Relaxed surfaces of CrSe (P63/mmc)

Miller indices refer to the conventional cell with roughly a = 3.7 Å, c = 6.0 Å. A slab's termination, or an adsorbate's site, needn't be the most stable one. Unless it was free, the lattice is the bulk crystal's, which may come from another functional.

A (10-10) slab (8 Cr and 8 Se atoms, net moment 32 μB), relaxed in r2SCAN:
16
Lattice="3.7791 0 0 0 6.226 0 0 0 26.2803" pbc="T T F"
Se 0 4.669 7.152
Cr 1.89 3.186 8.214
Cr 1.89 6.153 8.214
Se 0 1.556 9.157
Se 1.89 4.669 10.493
Cr 0 0.008 11.482
Cr 0 3.105 11.482
Se 1.89 1.556 12.553
Se 0 4.669 13.727
Cr 1.89 3.121 14.798
Cr 1.89 6.218 14.798
Se 0 1.556 15.788
Se 1.89 4.669 17.124
Cr 0 0.073 18.066
Cr 0 3.04 18.066
Se 1.89 1.556 19.128

A (20-23) slab (32 Cr and 32 Se atoms, net moment 128 μB), relaxed in r2SCAN:
64
Lattice="7.5582 0 0 1.8896 15.8573 0 0 0 24.5599" pbc="T T F"
Se 1.891 12.94 7.749
Se 1.89 9.405 7.81
Se 5.67 9.358 7.839
Se 5.67 12.957 7.815
Cr 1.889 15.428 7.76
Cr 3.823 11.092 7.938
Cr 7.517 11.092 7.938
Cr 1.882 6.955 8.615
Cr 5.677 6.932 8.652
Se 1.908 0.735 8.901
Se 5.647 0.735 8.897
Cr 3.777 2.533 9.001
Cr 7.558 2.497 9.094
Se 1.884 4.403 9.089
Se 5.673 4.389 9.091
Cr 3.853 13.73 9.563
Cr 7.484 13.73 9.562
Se 3.775 7.494 10.412
Se 7.563 7.499 10.42
Cr 1.892 9.372 10.41
Cr 5.667 9.355 10.452
Se 3.782 11.222 10.58
Se 7.556 11.221 10.58
Cr 3.766 4.887 10.958
Cr 7.571 4.905 10.968
Se 1.891 14.356 11.349
Se 5.667 14.386 11.39
Cr 1.871 0.456 11.5
Cr 5.686 0.455 11.493
Se 3.774 2.355 11.78
Se 7.562 2.374 11.814
Cr 1.889 11.795 12.276
Cr 5.669 11.814 12.284
Se 5.665 5.378 12.746
Se 1.894 5.397 12.78
Cr 3.797 7.296 13.06
Cr 7.541 7.296 13.067
Se 1.891 9.223 13.17
Se 5.668 9.253 13.211
Cr 5.656 2.846 13.592
Cr 1.902 2.864 13.601
Se 3.776 12.387 13.979
Se 7.56 12.387 13.98
Se 1.893 0.258 14.148
Se 5.664 0.253 14.14
Cr 5.666 14.237 14.15
Cr 1.891 14.254 14.108
Cr 3.705 9.879 14.997
Cr 7.633 9.879 14.998
Se 3.785 3.349 15.471
Se 7.554 3.362 15.469
Cr 5.669 5.254 15.466
Cr 1.892 5.218 15.559
Se 3.76 7.017 15.659
Se 7.58 7.017 15.663
Cr 3.786 0.797 15.945
Cr 7.55 0.819 15.908
Cr 3.735 12.517 16.622
Cr 7.6 12.517 16.621
Se 1.889 10.652 16.745
Se 1.888 14.251 16.721
Cr 5.669 8.181 16.8
Se 5.667 10.668 16.811
Se 5.668 14.204 16.75

A (21-30) slab (18 Cr and 18 Se atoms, net moment 72 μB), relaxed in r2SCAN:
36
Lattice="6.226 0 0 0 9.9986 0 0 0 25.0007" pbc="T T F"
Se 4.669 9.252 7.247
Se 1.556 5.304 7.866
Cr 3.118 7.322 7.948
Cr 6.221 7.322 7.948
Se 4.669 2.833 8.236
Cr 3.191 0.796 8.823
Cr 6.148 0.796 8.823
Se 1.556 8.807 9.326
Cr 0.004 4.272 9.781
Cr 3.109 4.272 9.781
Se 4.669 6.406 9.756
Se 1.556 2.19 10.283
Se 4.669 9.981 11.004
Cr 0.01 7.891 11.405
Cr 3.103 7.891 11.405
Se 1.556 5.719 11.583
Se 4.669 3.535 11.944
Cr 0 1.428 12.5
Cr 3.113 1.428 12.5
Se 1.556 9.32 13.056
Se 4.669 7.136 13.418
Cr 3.123 4.965 13.595
Cr 6.216 4.965 13.595
Se 1.556 2.874 13.997
Se 4.669 0.667 14.718
Se 1.556 6.45 15.245
Cr 3.117 8.583 15.22
Cr 6.222 8.583 15.22
Se 4.669 4.048 15.675
Cr 0.078 2.061 16.178
Cr 3.035 2.061 16.178
Se 1.556 0.024 16.764
Cr 0.005 5.534 17.052
Cr 3.108 5.534 17.052
Se 4.669 7.551 17.135
Se 1.556 3.604 17.754

A (10-12) slab (10 Cr and 10 Se atoms, net moment 40 μB), relaxed in r2SCAN:
20
Lattice="3.7791 0 0 0 9.0337 0 0 0 24.0543" pbc="T T F"
Se 1.89 0.289 7.233
Cr 0 2.006 7.561
Cr 1.89 6.662 7.643
Se 1.89 3.99 7.794
Se 0 6.976 9.444
Cr 0 4.29 9.688
Cr 1.89 8.864 9.757
Se 0 1.658 10.23
Se 1.89 4.57 11.611
Cr 1.89 1.92 12.027
Cr 0 6.436 12.027
Se 1.89 8.303 12.444
Se 0 2.181 13.825
Cr 1.89 4.009 14.297
Cr 0 8.583 14.367
Se 0 5.896 14.611
Se 1.89 8.882 16.261
Cr 1.89 6.21 16.412
Cr 0 1.833 16.494
Se 1.89 3.551 16.822
